Relaxed point defects in Sr6Nb2O11 (P1)

Each is one defect in a periodic cell, named by the atoms that it adds and removes. Nearby atoms may have rearranged, and its site needn't be the most stable one. Unless it was free, the lattice is the bulk crystal's, which may come from another functional.

Lu in place of one Sr atom (LuNb12O66Sr35, charge +1), loosely relaxed in r2SCAN:
114
Lattice="-0.0371 -10.2997 0.1003 -8.9412 5.1522 0.0105 3.2375 -2.0101 -19.0383" pbc="T T T"
O 2.227 -8.111 -17.774
O -3.978 -3.753 -17.779
O 1.991 -3.78 -17.809
O -0.746 -2.96 -17.755
O -1.002 -8.907 -17.699
O -3.749 -8.112 -17.692
O -2.96 -0.594 -17.575
O -5.944 -5.757 -17.501
O -0.001 -5.758 -17.512
Sr 0.463 -0.662 -17.366
Sr -2.565 -5.804 -17.281
Sr -5.532 -0.67 -17.336
Nb -2.521 1.071 -16.567
Nb -5.529 -4.066 -16.522
Nb 0.459 -4.077 -16.536
Sr -2.555 -2.335 -15.765
Sr -5.46 2.847 -15.756
Sr 0.426 -7.478 -15.691
O 0.955 -2.453 -15.463
O -2.144 -7.589 -15.35
O -5.109 -2.419 -15.437
O 1.83 -9.565 -15.33
O 1.665 -5.175 -15.299
O -4.276 -5.118 -15.29
O -1.129 -4.371 -15.283
O -1.309 -0.023 -15.32
O -4.086 0.743 -15.327
Sr 0.62 -0.67 -13.902
Sr -2.412 -5.763 -13.759
Sr -5.366 -0.623 -13.832
O -0.116 -6.786 -13.298
Sr -5.516 -4.073 -13.286
Sr 0.425 -4.141 -13.306
O -3.052 -1.798 -13.327
Sr -2.458 1.077 -13.329
O -5.944 -6.678 -13.242
O 1.159 -9.185 -12.225
O -4.676 1.216 -12.22
O -1.77 -4.184 -11.889
O -0.125 -2.089 -11.892
Nb 0.903 -7.24 -11.773
O -6.034 -2.074 -11.822
Nb -2.11 -2.14 -11.751
Nb -5.048 -7.182 -11.668
O -3.02 -7.065 -11.598
O 1.2 -5.323 -11.309
O -1.932 -0.252 -11.217
O -4.783 -5.226 -11.142
Sr -5.529 -0.033 -10.259
O -6.117 2.674 -10.311
Sr 0.37 -10.397 -10.216
O 0.007 -7.767 -10.191
O -3.153 -2.669 -10.233
Lu -2.827 -5.076 -10.14
Sr 0.462 -3.566 -9.799
Sr -2.464 -8.635 -9.666
Sr -5.621 -3.477 -9.707
O -3.191 -6.692 -8.485
O -1.183 -4.875 -8.511
O -0.107 -1.699 -8.311
O -7.015 -4.854 -8.19
O -3.886 -4.146 -8.163
O -6.06 -1.665 -8.241
O -3.984 0.351 -8.25
O -6.833 1 -8.105
O -0.886 -9.281 -7.996
Sr -2.636 -1.884 -7.861
Sr -5.636 -7.037 -7.793
Sr 0.376 -7.036 -7.828
Nb -2.635 -5.307 -7.057
Nb 0.354 -10.459 -6.977
Nb -5.572 -0.128 -7.023
Sr 0.412 -3.593 -6.252
Sr -5.595 -3.628 -6.226
Sr -2.61 -8.848 -6.128
O -1.415 -6.514 -6.041
O -2.163 -3.707 -5.975
O -7.353 3.786 -5.959
O -4.132 -5.806 -5.882
O -4.381 -1.356 -5.931
O -5.111 1.461 -5.865
O 0.824 -8.854 -5.811
O -7.09 -0.572 -5.806
O -1.111 -0.638 -5.842
Sr -5.565 -6.92 -4.277
Sr 0.405 -6.907 -4.341
Sr -2.56 -1.806 -4.345
O -0.047 -4.402 -3.865
Sr -2.489 -5.309 -3.76
O -5.887 -4.434 -3.793
Sr -5.429 -0.156 -3.783
O -2.93 0.684 -3.837
Sr 0.502 -10.461 -3.732
O -1.432 -7.338 -2.806
O -4.384 -2.172 -2.764
O -7.36 2.94 -2.827
Nb 0.016 -3.342 -2.287
O -6.941 -1.61 -2.294
O -0.961 -1.61 -2.292
Nb -2.972 -8.492 -2.209
O -3.962 -6.752 -2.238
Nb -5.933 -3.34 -2.245
O -7.704 -4.097 -1.698
O -1.762 -4.099 -1.738
O -4.705 1.071 -1.75
Sr 0.019 -7.303 -0.751
Sr -5.927 2.991 -0.787
O -2.021 -9.038 -0.667
O -5.007 -3.906 -0.69
Sr -2.955 -2.166 -0.744
O -7.982 1.216 -0.742
Sr -5.944 -0.331 -0.199
Sr 0.031 -0.331 -0.227
Sr -2.989 -5.478 -0.147

Lu in place of one Sr atom (LuNb12O66Sr35, charge +1), loosely relaxed in HSE06:
114
Lattice="-0.0371 -10.2997 0.1003 -8.9412 5.1522 0.0105 3.2375 -2.0101 -19.0383" pbc="T T T"
O 1.993 -3.775 -17.759
O -0.745 -3.024 -17.771
O -1.004 -8.863 -17.67
O -3.723 -8.136 -17.731
O 2.279 -8.149 -17.726
O -3.943 -3.777 -17.677
O 0.043 -5.788 -17.546
O -2.93 -0.604 -17.519
O -5.885 -5.773 -17.417
Sr -2.553 -5.849 -17.364
Sr 0.435 -0.674 -17.357
Sr -5.513 -0.658 -17.302
Nb 0.459 -4.119 -16.57
Nb -2.545 1.063 -16.575
Nb -5.537 -4.053 -16.495
Sr 0.363 -7.481 -15.669
Sr -2.545 -2.394 -15.688
Sr -5.499 2.859 -15.702
O 0.768 -2.492 -15.451
O -1.189 -4.568 -15.358
O -5.085 -2.462 -15.393
O -4.128 0.777 -15.39
O 1.855 -9.587 -15.308
O -2.216 -7.507 -15.341
O 1.641 -5.177 -15.305
O -1.293 0.092 -15.342
O -4.202 -5.159 -15.108
Lu -2.408 -5.768 -13.981
Sr 0.542 -0.646 -13.887
Sr -5.367 -0.608 -13.816
O -3.058 -1.503 -13.374
O -0.278 -6.685 -13.29
Sr 0.362 -4.11 -13.334
Sr -2.513 1.117 -13.333
O -6.199 -6.793 -13.238
Sr -5.566 -4.083 -13.223
O -2.057 -4.029 -12.545
O 1.01 -9.1 -12.28
O -4.716 1.181 -12.203
O -3.158 -6.988 -12.147
Nb -5.143 -7.195 -11.764
Nb 0.771 -7.191 -11.783
O -0.179 -2.155 -11.848
Nb -2.134 -2.068 -11.844
O -6.167 -2.039 -11.804
O 1.032 -5.283 -11.291
O -1.872 -0.189 -11.292
O -4.95 -5.327 -11.152
O -0.194 -7.66 -10.252
Sr -2.602 -5.198 -10.344
O -3.053 -2.627 -10.31
O -6.052 2.597 -10.307
Sr 0.355 -10.345 -10.204
Sr -5.635 -0.013 -10.248
Sr -5.468 -3.489 -9.661
Sr 0.513 -3.502 -9.694
Sr -2.529 -8.703 -9.63
O -3.102 -6.793 -8.306
O -1.019 -4.854 -8.257
O -6.084 -1.653 -8.25
O -0.091 -1.655 -8.31
O -3.986 0.282 -8.263
O -7.002 -4.836 -8.193
O -6.782 1.025 -8.061
O -0.866 -9.293 -8.035
O -3.823 -4.11 -8.043
Sr -5.597 -7.027 -7.787
Sr 0.355 -7.046 -7.805
Sr -2.583 -1.892 -7.841
Nb 0.379 -10.448 -6.969
Nb -2.591 -5.294 -7.048
Nb -5.555 -0.15 -7.018
Sr 0.41 -3.65 -6.226
Sr -5.564 -3.639 -6.195
Sr -2.592 -8.799 -6.15
O -7.349 3.793 -5.97
O -1.411 -6.513 -5.928
O -2.121 -3.719 -5.865
O -4.369 -1.363 -5.931
O -1.09 -0.607 -5.853
O -5.078 1.435 -5.866
O 0.827 -8.858 -5.821
O -4.09 -5.77 -5.815
O -7.05 -0.6 -5.79
Sr -2.541 -1.787 -4.37
Sr -5.549 -6.919 -4.311
Sr 0.42 -6.922 -4.338
Sr -2.434 -5.323 -3.79
O -5.937 -4.428 -3.773
O 0.049 -4.43 -3.797
Sr -5.398 -0.162 -3.772
O -2.902 0.714 -3.807
Sr 0.526 -10.474 -3.72
O -4.375 -2.21 -2.785
O -7.337 2.935 -2.806
O -1.397 -7.35 -2.728
Nb 0.052 -3.35 -2.261
O -0.93 -1.628 -2.281
Nb -2.942 -8.494 -2.182
O -3.943 -6.79 -2.242
Nb -5.918 -3.351 -2.239
O -6.906 -1.63 -2.241
O -1.711 -4.107 -1.715
O -4.651 1.037 -1.689
O -7.672 -4.11 -1.647
Sr -2.941 -2.189 -0.791
Sr -5.896 2.987 -0.816
Sr 0.054 -7.333 -0.746
O -4.968 -3.941 -0.721
O -7.962 1.236 -0.705
O -2.002 -9.022 -0.623
Sr -2.956 -5.501 -0.168
Sr -5.948 -0.333 -0.16
Sr 0.032 -0.33 -0.2

Lu in place of one Sr atom (LuNb12O66Sr35, atomic moments summing to 0.9 μB), loosely relaxed in HSE06:
114
Lattice="-0.0371 -10.2997 0.1003 -8.9412 5.1522 0.0105 3.2375 -2.0101 -19.0383" pbc="T T T"
O 1.99 -3.789 -17.778
O -0.721 -2.981 -17.768
O -1.022 -8.861 -17.689
O -3.73 -8.111 -17.72
O 2.197 -8.083 -17.733
O -3.891 -3.728 -17.735
O 0.004 -5.747 -17.56
O -2.954 -0.571 -17.551
O -5.898 -5.802 -17.422
Sr -2.586 -5.814 -17.346
Sr -5.528 -0.691 -17.316
Sr 0.466 -0.63 -17.323
Nb 0.459 -4.102 -16.572
Nb -2.545 1.073 -16.575
Nb -5.535 -4.066 -16.483
Sr 0.423 -7.49 -15.713
Sr -2.565 -2.394 -15.734
Sr -5.501 2.856 -15.706
O 0.785 -2.491 -15.441
O -5.073 -2.42 -15.404
O -1.33 0.049 -15.357
O -4.119 0.795 -15.371
O 1.748 -9.611 -15.289
O -2.166 -7.524 -15.328
O 1.65 -5.166 -15.315
O -1.177 -4.549 -15.337
O -4.147 -5.234 -15.073
Lu -2.381 -5.782 -13.973
Sr 0.519 -0.645 -13.891
Sr -5.361 -0.62 -13.833
O -3.036 -1.527 -13.367
O -0.235 -6.693 -13.293
Sr -5.586 -4.104 -13.33
Sr 0.395 -4.103 -13.337
Sr -2.51 1.097 -13.342
O -6.179 3.452 -13.321
O -2.011 -4.046 -12.5
O 1.015 -9.118 -12.235
O -4.695 1.162 -12.182
O -3.135 -7.017 -12.117
Nb -5.131 -7.208 -11.761
Nb 0.787 -7.203 -11.78
O -0.163 -2.161 -11.819
O -6.155 -2.053 -11.803
Nb -2.12 -2.09 -11.839
O 1.055 -5.289 -11.28
O -1.866 -0.202 -11.283
O -4.94 -5.334 -11.183
Sr -2.599 -5.214 -10.347
O -3.059 -2.631 -10.303
Sr -5.618 -0.032 -10.257
O -6.038 2.591 -10.297
Sr 0.352 -10.364 -10.206
O -0.201 -7.644 -10.245
Sr -2.528 -8.703 -9.653
Sr -5.468 -3.507 -9.693
Sr 0.516 -3.517 -9.701
O -3.1 -6.81 -8.292
O -0.092 -1.676 -8.298
O -3.986 0.276 -8.26
O -1.02 -4.861 -8.249
O -7.003 -4.846 -8.192
O -6.079 -1.672 -8.249
O -3.828 -4.129 -8.05
O -6.784 1.012 -8.061
O -0.867 -9.308 -8.038
Sr 0.351 -7.058 -7.801
Sr -5.596 -7.038 -7.78
Sr -2.59 -1.904 -7.843
Nb 0.377 -10.459 -6.97
Nb -2.594 -5.303 -7.044
Nb -5.557 -0.161 -7.02
Sr -2.595 -8.806 -6.16
Sr 0.405 -3.653 -6.23
Sr -5.572 -3.645 -6.203
O -7.346 3.789 -5.97
O -1.416 -6.519 -5.919
O -2.129 -3.722 -5.867
O -4.369 -1.369 -5.932
O -1.093 -0.618 -5.859
O -5.083 1.426 -5.868
O 0.815 -8.862 -5.822
O -4.096 -5.776 -5.816
O -7.054 -0.614 -5.796
Sr -2.542 -1.787 -4.36
Sr -5.548 -6.92 -4.295
Sr 0.417 -6.919 -4.308
Sr -2.439 -5.319 -3.775
O -5.935 -4.417 -3.779
O 0.052 -4.418 -3.81
Sr -5.397 -0.159 -3.77
O -2.871 0.727 -3.814
Sr 0.518 -10.461 -3.714
O -4.377 -2.196 -2.786
O -7.345 2.959 -2.814
O -1.391 -7.323 -2.698
Nb 0.044 -3.332 -2.273
O -6.907 -1.611 -2.255
O -0.937 -1.608 -2.295
Nb -2.935 -8.477 -2.185
O -3.939 -6.765 -2.249
Nb -5.934 -3.336 -2.238
O -7.686 -4.094 -1.666
O -1.725 -4.077 -1.743
O -4.669 1.073 -1.746
Sr -2.948 -2.173 -0.778
Sr -5.898 3.006 -0.802
O -4.99 -3.927 -0.727
O -7.97 1.251 -0.729
O -2.031 -9.042 -0.63
Sr 0.071 -7.302 -0.633
Sr -2.948 -5.481 -0.155
Sr -5.925 -0.31 -0.167
Sr 0.027 -0.324 -0.195
